Trigonal ThOHI from first principles

This crystal was derived from ThOHCl (R-3m; itself a constructed crystal) by replacing Cl by I.

How was it computed?
Structure relaxed by r2SCAN+D3(BJ) in our DFT code. Relaxed separately: the hybrid HSE06+D3(BJ) (our DFT code), rVV10 (our DFT code) and the machine-learned potential SevenNet-0+D3(BJ).

Computing times, on virtual CPUs of a shared AMD EPYC server
Method | k-points | One run
r2SCAN+D3(BJ) (our DFT code) | 7×7×7 | 39 s on 1 CPU
rVV10 (our DFT code) | 7×7×7 | 31 s on 1 CPU
r2SCAN+D4 (our DFT code) | 7×7×7 | 31 s on 1 CPU
RS-DDH (our DFT code) | 4×4×4 | 73 s on 1 CPU
HSE06+D3(BJ) (our DFT code) | 4×4×4 | 65 s on 1 CPU
SevenNet-0+D3(BJ) | n/a | under 1 s on 1 CPU
One run is the wall time to compute the 8-atom cell from scratch, at fixed geometry with those k-points, plus any analysis of its bands, orbitals and charges, which differs between methods. One run of RS-DDH (our DFT code) leaves out the run for its permittivity. Semilocal runs correct the energies, forces and stresses of HSE06+D3(BJ) (our DFT code) for a coarse k-mesh, and a single run's time leaves them out.

Spin-orbit coupling is left out of the properties listed below, though the crystal holds I and Th. The formation energy's elemental references include the I2 molecule. HSE06+D3(BJ) (our DFT code): In tests on layered crystals, this functional made a layer's own lattice about 1% too small, and put the layers about 3% too close. The HSE06+D3(BJ) k-mesh is coarse, which can put its gap about 0.05 eV off.

What does the calculation predict?
Property | r2SCAN+D3(BJ) | HSE06+D3(BJ) | rVV10 | SevenNet-0+D3(BJ)
Band gap (eV) | 3.04 | 3.80 | 2.51 | n/a
Formation energy (eV/atom) | −2.402 | n/a | −2.309 | −2.251
Volume per atom (Å³) | 19.84 | 18.80 | 20.24 | 19.25
Bulk modulus (GPa) | n/a | 54 | 47 | 49
Harmonic-mean electron mass (m_e) | 1.925 | 1.226 | 1.915 | n/a
Harmonic-mean hole mass (m_e) | 1.15 | 1.07 | 1.14 | n/a
Shear modulus (GPa) | n/a | 35 | 27 | 20
Highest TO phonon at Γ (cm⁻¹) | 1230 | 1294 | 1192 | 1176

In r2SCAN+D3(BJ) the gap is indirect; the valence edge is mainly I p; the conduction edge is mainly Th f. VdW-DF2 in the program VASP disagrees on the harmonic-mean electron mass, giving 2.842 m_e.

What is known of its stability?
At 0 K, r2SCAN+D3(BJ) finds no imaginary vibration at the zone centre.

Where are the atoms?
Trigonal, R-3m (No. 166, hexagonal axes), with a = 3.992 Å, c = 34.502 Å
H 6c (0, 0, 0.4486)
O 6c (0, 0, 0.1880)
I 6c (0, 0, 0.2822)
Th 6c (0, 0, 0.1209)